Relaxed structures from a DFT study of the reaction Hf-O + H2 → Hf-H + H-O of one molecule with one Hf-O bond in amorphous HfSiO4

They can include metastable forms, forms that only their symmetry keeps from distorting, and reference structures, such as a clean host or a free molecule. Many lattices were held, and may come from another functional. Learned potentials proposed many of the starting structures, and made any amorphous part.

A cell of the film with the gas or its products, at a minimum along the reaction's path (2 H, 18 Hf, 72 O and 18 Si atoms), relaxed in r2SCAN+rVV10:
110
Lattice="11.572 0.3556 0.354 0.3579 11.0321 -0.2844 0.3497 -0.2862 11.2527" pbc="T T T"
Si 4.739 8.69 -0.076
Hf 0.683 9.734 -0.1
O 1.274 0.511 0.11
O 10.812 6.266 0.218
Hf 3.481 0.758 0.324
Si 7.275 7.207 0.286
O 8.272 11.242 0.252
O 5.383 1.263 0.382
O 10.31 9.431 0.432
Si 6.948 1.521 0.728
O 6.022 8.147 0.716
O 4.053 9.956 0.652
O 11.512 3.938 0.87
O 2.742 4.354 1.04
Si 9.487 10.689 1.144
O 10.464 0.652 1.543
Si 11.129 5.403 1.569
O 8.004 6.947 1.717
O 1.372 9.321 1.727
Hf 0.339 1.667 1.766
O 2.473 1.78 1.835
O 0.804 5.753 1.991
O 7.082 1.986 2.282
O 7.328 4.55 2.332
Si 2.278 5.187 2.32
O 9.864 5.318 2.524
O 8.869 10.29 2.566
Si 8.32 5.744 2.727
O 4.982 3.49 2.833
O 3.361 6.239 2.923
Si 6.579 3.326 3.061
Si 0.94 9.867 3.176
Hf 3.497 2.392 3.386
O 0.667 0.477 3.482
O 11.364 3.316 3.451
O 4.38 0.64 3.644
O 2.178 4.145 3.58
O 11.03 9.683 3.813
Si 9.497 10.131 4.055
H 10.816 6.919 4.229
H 10.979 7.641 4.215
O 8.195 6.019 4.317
O 6.872 3.331 4.643
Si 3.369 6.281 4.558
O 1.761 9.594 4.565
Hf 0.515 3.516 4.831
O 8.783 8.877 4.783
O 2.264 2.207 5.039
O 1.868 6.718 5.038
O 4.2 7.608 5.102
Si 4.622 0.385 5.219
O 9.088 0.469 5.161
O 6.339 10.627 5.337
O 4.146 5.172 5.508
O 3.69 10.706 5.587
O 4.779 1.983 5.787
Hf 1.325 0.492 5.916
O 10.857 5.325 5.876
Hf 8.764 5.44 6.065
O 11.386 2.319 6.199
Hf 2.674 8.627 6.169
O 6.845 7.843 6.314
Si 8.355 8.428 6.275
O 8.79 3.462 6.47
O 1.61 4.39 6.537
Hf 6.574 3.125 6.595
Hf 0.575 6.223 6.628
Hf 3.262 3.211 6.696
Hf 5.289 6.747 6.693
O 0.625 8.288 6.688
Hf 9.544 1.536 6.795
Si 7.088 10.865 6.766
O 9.306 7.237 6.855
O 7.357 1.314 6.992
O 6.819 5.276 6.973
O 11.332 11.113 6.959
O 8.29 9.837 7.102
O 1.95 10.21 7.315
O 2.338 1.636 7.476
O 2.49 6.903 7.509
O 4.38 8.697 7.469
O 4.889 3.638 7.731
O 5.98 10.825 7.929
Si 11.752 9.939 8.063
O 4.801 6.263 8.58
Si 4.968 9.747 8.567
O 7.314 3.341 8.714
O 9.317 1.627 8.782
O 10.563 9.031 8.779
O 11.467 6.129 8.859
Hf 1.686 0.744 9.217
O 0.457 2.249 9.19
Hf 6.058 4.817 9.268
O 3.853 10.664 9.344
Hf 2.836 6.574 9.437
Si 8.589 2.791 9.601
O 12.178 10.656 9.572
O 5.694 8.891 9.723
O 2.256 4.643 9.845
O 9.605 4.039 9.852
Hf 11.505 4.375 10.066
O 1.274 7.745 10.087
Hf 10.613 7.654 10.145
O 3.029 2.114 10.372
O 4.792 4.034 10.468
O 8.72 7.568 10.54
Si 3.276 3.666 10.737
O 7.063 5.658 10.706
O 3.925 7.306 10.897
O 7.942 2.36 11.02

A cell of the film after the reaction (2 H, 18 Hf, 72 O and 18 Si atoms), relaxed in r2SCAN+rVV10:
110
Lattice="11.572 0.3556 0.354 0.3579 11.0321 -0.2844 0.3497 -0.2862 11.2527" pbc="T T T"
Hf 0.645 9.777 -0.131
O 1.263 0.529 0.091
O 10.82 6.278 0.202
O 8.212 11.183 0.216
Hf 3.443 0.726 0.308
O 5.344 1.219 0.333
Si 7.25 7.171 0.266
O 10.286 9.471 0.35
O 3.985 9.901 0.592
Si 6.904 1.472 0.695
O 5.989 8.12 0.682
O 11.488 3.965 0.863
O 2.712 4.338 1.034
Si 9.483 10.72 1.072
O 10.425 0.718 1.449
Si 11.159 5.44 1.567
Hf 0.299 1.729 1.746
O 7.891 6.838 1.729
O 1.264 9.336 1.711
O 2.441 1.751 1.837
O 0.844 5.807 1.953
O 7.031 1.884 2.263
Si 2.301 5.207 2.314
O 7.432 4.409 2.361
O 9.907 5.425 2.537
O 8.99 10.284 2.525
O 4.968 3.443 2.727
Si 8.331 5.678 2.753
O 3.405 6.265 2.885
Si 6.552 3.24 3.033
Si 0.907 9.903 3.16
O 0.509 0.503 3.43
Hf 3.466 2.405 3.369
O 11.388 3.389 3.442
O 2.226 4.17 3.574
O 4.294 0.614 3.674
O 11.075 9.602 4.02
Si 9.521 10.128 4.035
O 8.226 5.894 4.36
Si 3.491 6.362 4.513
O 1.849 9.72 4.48
O 6.726 3.218 4.623
H 0.346 5.617 4.585
O 8.733 8.872 4.676
Hf 0.467 3.661 4.841
O 2.194 2.238 5.02
O 4.378 7.675 5.036
O 9.081 0.46 5.139
O 2.069 6.904 5.083
Si 4.577 0.361 5.24
O 6.293 10.576 5.339
O 4.245 5.25 5.478
H 11.603 9.086 5.745
O 3.674 10.7 5.68
O 4.707 1.95 5.804
Hf 1.257 0.555 5.896
Hf 2.754 8.671 6.076
O 11.333 2.348 6.16
Hf 8.696 5.45 6.188
Si 8.52 8.401 6.2
O 8.603 3.43 6.403
O 10.642 4.979 6.434
O 7.141 7.575 6.374
O 1.659 4.503 6.501
Hf 0.435 6.236 6.47
Hf 6.498 3.064 6.582
Hf 5.361 6.751 6.649
O 9.658 7.306 6.637
O 12.022 8.774 6.58
Hf 9.502 1.606 6.746
Hf 3.195 3.206 6.687
Si 7.097 10.81 6.74
O 11.307 11.175 6.94
O 7.327 1.268 6.968
O 8.324 9.787 7.038
O 6.744 5.194 7.056
O 1.873 10.119 7.311
O 4.465 8.672 7.393
O 2.256 1.625 7.452
O 2.179 7.22 7.559
O 4.807 3.572 7.742
O 6.037 10.768 7.947
Si 11.778 10.03 8.034
O 4.626 6.194 8.432
Si 4.972 9.723 8.544
O 9.293 1.669 8.735
O 7.229 3.297 8.743
O 10.778 8.912 8.669
O 11.486 6.131 8.85
Hf 1.658 0.778 9.228
O 0.431 2.269 9.186
Hf 5.97 4.8 9.212
O 3.838 10.646 9.29
Hf 2.725 6.577 9.36
Si 8.54 2.79 9.596
O 12.098 10.753 9.561
O 5.669 8.836 9.69
O 2.217 4.629 9.82
O 9.543 4.049 9.858
Hf 11.45 4.395 10.032
Hf 10.664 7.614 10.143
O 1.241 7.754 10.164
O 3.004 2.108 10.363
O 4.758 4.026 10.469
O 7.008 5.691 10.6
O 8.763 7.52 10.579
Si 3.24 3.669 10.726
O 3.896 7.245 10.803
O 7.935 2.313 11.021
Si 5.045 8.345 11.132

A cell of the film with the gas or its products, at a minimum along the reaction's path (2 H, 18 Hf, 72 O and 18 Si atoms), relaxed in r2SCAN+rVV10:
110
Lattice="11.2157 -0.1662 -0.1465 -0.1664 11.2739 -0.4924 -0.1392 -0.4889 11.7162" pbc="T T T"
O 2.588 9.463 -0.353
O 0.036 6.466 -0.079
O 7.024 9.064 -0.088
Si 8.102 10.348 -0.102
O 8.552 6.817 0.036
Si 9.262 3.059 0.051
Si 2.287 2.178 0.312
O 5.865 5.091 0.326
O 1.177 3.331 0.396
O 7.712 3.445 0.374
Hf 6.16 7.224 0.363
O 9.609 10.224 0.431
H 3.647 4.822 0.788
O 7.57 0.315 1.109
Hf 0.191 4.863 1.064
O 0.974 8.433 1.129
O 4.636 8.038 1.157
O 9.965 2.979 1.535
H 3.419 4.913 1.488
Si 8.757 6.817 1.647
Hf 2.976 9.067 1.576
Hf 10.813 9.482 1.764
Hf 5.801 0.691 1.867
O 2.67 1.83 1.877
O 3.865 10.911 1.852
O 5.756 2.598 1.984
O 7.216 6.45 2.097
O 9.794 5.648 2.202
O 1.516 5.748 2.189
O 1.411 10.718 2.226
O 9.378 8.144 2.281
Hf 6.354 4.403 2.367
Si 2.765 0.578 2.863
O 2.672 8.024 3.231
O 4.884 4.809 3.513
Si 1.84 6.684 3.453
Hf 9.884 2.562 3.589
O 10.514 9.996 3.681
O 6.148 0.305 3.79
O 7.78 4.048 3.79
Si 10.324 5.759 3.827
O 0.108 1.548 3.962
O 10.858 4.282 4.016
O 0.311 7.092 3.974
O 8.521 1.271 4.133
O 2.823 0.837 4.434
O 2.583 5.773 4.555
Si 4.12 5.371 4.811
O 9.316 6.534 4.774
Si 7.121 0.952 4.886
Hf 10.148 8.427 4.962
Hf 1.043 0.154 5.071
O 4.981 6.688 5.202
O 8.31 9.041 5.181
O 1.115 9.488 5.345
Si 7.521 3.721 5.393
O 6.591 2.401 5.462
O 5.669 9.173 5.81
O 9.069 3.367 5.9
O 4.052 4.278 5.995
Si 7.183 9.744 6.066
O 7.303 0.043 6.224
Si 4.962 7.828 6.317
O 6.944 4.847 6.375
O 0.754 6.785 6.741
O 1.023 1.037 6.787
O 3.471 7.961 6.938
O 10.483 8.68 6.957
Hf 1.498 8.653 7.069
O 0.092 4.18 7.287
Si 9.748 3.603 7.388
Si 3.662 4.219 7.555
O 5.825 7.308 7.638
O 7.541 9.418 7.645
Si 0.832 5.556 7.76
O 2.482 5.347 7.938
O 3.169 2.796 7.999
O 1.838 10.436 8.079
O 9.494 2.237 8.221
O 9.036 4.864 8.164
Hf 6.9 5.556 8.217
Hf 1.998 1.251 8.448
O 4.838 4.982 8.408
Hf 9.485 9.134 8.619
O 10.246 -0.289 8.978
O 8.111 7.138 9.012
O 2.038 8.142 9.049
Hf 3.792 6.879 9.067
O 0.256 5.913 9.23
O 3.917 0.614 9.335
Si 10.234 1.281 9.33
Hf 6.531 8.551 9.35
O 4.573 8.946 9.363
O 0.534 1.997 9.514
Hf 2.923 10.125 9.797
O 7.275 4.478 9.885
O 10.454 7.933 9.928
Hf 9.58 5.822 10.049
O 7.998 9.904 9.979
O 5.692 6.741 10.083
O 5.792 2.362 10.298
Si 4.552 1.377 10.623
O 2.849 6.304 10.641
O 9.398 1.36 10.756
Hf 1.136 7.372 10.796
Si 6.518 3.616 10.997
O 9.751 3.9 11.079
O 1.906 0.308 11.204
O 3.446 2.362 11.29
O 4.813 0.088 11.602

A cell of the film with the gas or its products, at a minimum along the reaction's path (2 H, 18 Hf, 72 O and 18 Si atoms), relaxed in r2SCAN+rVV10:
110
Lattice="11.2157 -0.1662 -0.1465 -0.1664 11.2739 -0.4924 -0.1392 -0.4889 11.7162" pbc="T T T"
O 2.532 9.384 -0.389
O 0.003 6.379 -0.124
O 6.963 8.975 -0.136
Si 8.037 10.263 -0.127
Si 9.188 3.006 0.02
O 8.502 6.739 -0.017
Si 2.226 2.092 0.323
O 5.732 5.012 0.301
Hf 6.088 7.141 0.325
O 1.097 3.223 0.388
O 7.642 3.418 0.354
O 9.545 10.143 0.407
Hf 0.155 4.785 1.035
O 7.498 0.215 1.105
O 4.563 7.958 1.102
O 0.915 8.351 1.094
O 9.885 2.899 1.501
Hf 2.908 8.989 1.542
Si 8.705 6.725 1.591
Hf 10.751 9.393 1.736
O 3.803 10.824 1.843
Hf 5.731 0.613 1.852
O 2.606 1.748 1.889
O 5.694 2.519 1.923
O 7.169 6.336 2.035
O 1.565 5.648 2.09
O 9.753 5.565 2.147
O 9.313 8.053 2.232
O 1.35 10.627 2.208
Hf 6.296 4.318 2.322
H 6.263 8.946 2.844
Si 2.703 0.487 2.862
H 7.004 8.948 2.935
O 2.643 7.931 3.192
O 4.8 4.741 3.434
Si 1.817 6.581 3.377
Hf 9.817 2.48 3.548
O 10.446 9.894 3.655
O 6.034 0.315 3.794
O 7.713 3.971 3.761
Si 10.292 5.674 3.768
O 0.03 1.451 3.918
O 10.827 4.194 3.936
O 0.281 6.995 3.881
O 8.443 1.205 4.107
O 2.749 0.738 4.435
O 2.52 5.681 4.516
O 9.298 6.441 4.736
Si 4.061 5.286 4.756
Si 7.049 0.904 4.88
Hf 0.958 0.072 5.048
Hf 10.124 8.328 4.952
O 4.923 6.602 5.157
O 8.288 8.951 5.178
O 1.053 9.405 5.309
Si 7.477 3.668 5.37
O 6.553 2.348 5.491
O 5.635 9.082 5.762
O 9.031 3.315 5.859
O 4.01 4.193 5.942
Si 7.144 9.66 6.037
O 7.251 -0.043 6.187
O 6.909 4.807 6.339
Si 4.915 7.744 6.272
O 0.694 6.728 6.681
O 0.932 0.958 6.763
O 3.424 7.897 6.89
O 10.445 8.615 6.946
Hf 1.459 8.59 7.04
O 0.042 4.119 7.245
Si 9.702 3.534 7.353
Si 3.604 4.15 7.5
O 5.767 7.234 7.603
O 7.489 9.346 7.62
Si 0.779 5.5 7.704
O 3.088 2.735 7.949
O 2.43 5.291 7.871
O 1.793 10.374 8.049
O 8.981 4.779 8.146
O 9.452 2.16 8.174
Hf 6.842 5.486 8.192
Hf 1.926 1.188 8.413
O 4.778 4.908 8.359
Hf 9.432 9.063 8.599
O 10.188 -0.359 8.966
Hf 3.739 6.807 9.022
O 8.059 7.064 8.978
O 1.988 8.072 9.011
O 0.207 5.858 9.175
O 3.83 0.578 9.335
Si 10.168 1.213 9.306
Hf 6.476 8.479 9.32
O 4.519 8.88 9.326
O 0.473 1.921 9.501
Hf 2.873 10.063 9.775
O 7.185 4.405 9.862
O 10.4 7.859 9.907
Hf 9.538 5.751 10.011
O 5.633 6.665 10.043
O 7.938 9.835 9.955
O 5.719 2.285 10.289
Si 4.473 1.318 10.632
O 2.796 6.225 10.591
O 9.305 1.308 10.715
Hf 1.089 7.296 10.757
Si 6.422 3.555 10.978
O 9.7 3.834 11.05
O 1.854 0.225 11.211
O 3.389 2.304 11.336
O 4.738 0.007 11.583

A cell of the film after the reaction (2 H, 18 Hf, 72 O and 18 Si atoms), relaxed in r2SCAN+rVV10:
110
Lattice="11.2157 -0.1662 -0.1465 -0.1664 11.2739 -0.4924 -0.1392 -0.4889 11.7162" pbc="T T T"
O 2.359 9.623 -0.396
O 11.094 6.367 -0.216
O 7.076 8.941 -0.096
Si 8.059 10.287 -0.136
Si 9.29 3.006 0.018
O 8.402 6.65 0.062
Si 2.28 2.243 0.165
O 1.24 3.455 0.164
O 5.894 4.997 0.281
O 7.748 3.351 0.364
O 9.576 10.275 0.396
Hf 5.985 7.15 0.479
O 7.491 0.252 1.041
Hf 0.221 4.877 0.972
O 4.616 8.401 0.959
O 0.887 8.481 1.123
O 10.057 2.94 1.474
Hf 2.888 9.164 1.508
Si 8.892 6.816 1.571
O 2.438 1.83 1.745
Hf 5.74 0.662 1.812
Hf 10.783 9.586 1.752
O 3.761 11.019 1.812
O 5.611 2.567 1.857
H 5.109 6.178 2.034
O 1.595 5.716 2.088
O 9.849 5.613 2.153
O 9.444 8.154 2.198
O 7.371 6.596 2.294
O 1.365 10.751 2.255
Hf 6.037 4.399 2.361
Si 2.667 0.675 2.823
O 2.711 8 3.107
H 7.305 6.916 3.217
Si 1.879 6.666 3.357
Hf 9.85 2.542 3.547
O 6.111 0.237 3.722
O 7.569 4.081 3.728
O 4.683 4.392 3.712
O 10.48 9.995 3.704
Si 10.373 5.723 3.78
O 0.344 7.061 3.905
O 8.464 1.251 4.047
O 0.035 1.513 3.994
O 10.865 4.24 3.984
O 2.741 0.973 4.384
O 2.531 5.775 4.528
O 9.316 6.506 4.667
Si 7.088 0.869 4.823
Si 3.994 5.22 4.886
Hf 10.177 8.392 4.931
Hf 1.037 0.15 5.099
O 8.289 8.907 5.126
O 4.953 6.509 5.208
Si 7.405 3.664 5.313
O 1.129 9.453 5.313
O 6.553 2.296 5.436
O 5.661 8.998 5.75
O 8.996 3.37 5.775
Si 7.157 9.615 6.011
O 7.279 -0.092 6.127
O 3.819 4.228 6.135
Si 4.932 7.681 6.31
O 6.821 4.731 6.362
O 0.711 6.739 6.733
O 1.024 0.977 6.828
O 3.44 7.862 6.905
O 10.474 8.662 6.914
Hf 1.506 8.597 7.041
Si 9.654 3.576 7.287
O 0.005 4.165 7.251
O 7.506 9.309 7.598
Si 3.522 4.171 7.701
O 5.777 7.197 7.655
Si 0.729 5.53 7.779
O 1.855 10.364 8.046
O 9.349 2.203 8.101
O 8.946 4.826 8.073
O 2.364 5.315 8.085
O 3.045 2.76 8.175
Hf 6.811 5.439 8.198
O 4.744 4.913 8.502
Hf 9.431 9.158 8.547
Hf 1.912 1.186 8.562
O 10.196 -0.277 8.88
O 8.012 7.009 9.029
O 1.994 8.084 9.039
Si 10.128 1.296 9.227
O 0.11 5.908 9.227
Hf 3.703 6.811 9.175
O 3.941 0.583 9.279
O 0.385 2.087 9.406
Hf 6.503 8.42 9.396
O 4.533 8.851 9.361
Hf 2.957 10.095 9.742
O 7.31 4.402 9.87
O 10.353 7.979 9.887
O 7.937 9.84 9.938
Hf 9.45 5.726 10.017
O 5.584 6.675 10.186
O 5.855 2.267 10.264
Si 4.575 1.331 10.575
O 9.35 1.325 10.683
O 2.723 6.368 10.774
Hf 0.982 7.446 10.784
O 1.875 0.467 10.91
Si 6.57 3.519 10.989
O 9.757 3.852 11.024
O 3.542 2.361 11.302
O 4.746 0.006 11.542
